Relaxed surfaces of Cr2S3 (R-3c)

Miller indices refer to the conventional cell with roughly a = 6.0 Å, c = 16.5 Å. A slab's termination, or an adsorbate's site, needn't be the most stable one. Unless it was free, the lattice is the bulk crystal's, which may come from another functional.

A (0001) slab (8 Cr and 12 S atoms, net moment 24 μB), relaxed in r2SCAN:
20
Lattice="6.037 0 0 -3.0185 5.2282 0 0 0 24.6937" pbc="T T F"
S 2.047 0.06 8.206
S 4.961 1.743 8.206
S 2.047 3.425 8.206
Cr 0 0 9.334
Cr 0 3.485 9.334
Cr 3.019 1.743 9.549
S 0.945 1.743 10.939
S -1.982 3.538 10.939
S 1.037 5.175 10.939
Cr 0 0 12.347
Cr 0 3.485 12.347
S -0.945 1.743 13.755
S 1.982 3.538 13.755
S -1.037 5.175 13.755
Cr 3.019 1.743 15.145
Cr 0 0 15.36
Cr 0 3.485 15.36
S 3.99 0.06 16.488
S 1.076 1.743 16.488
S 3.99 3.425 16.488
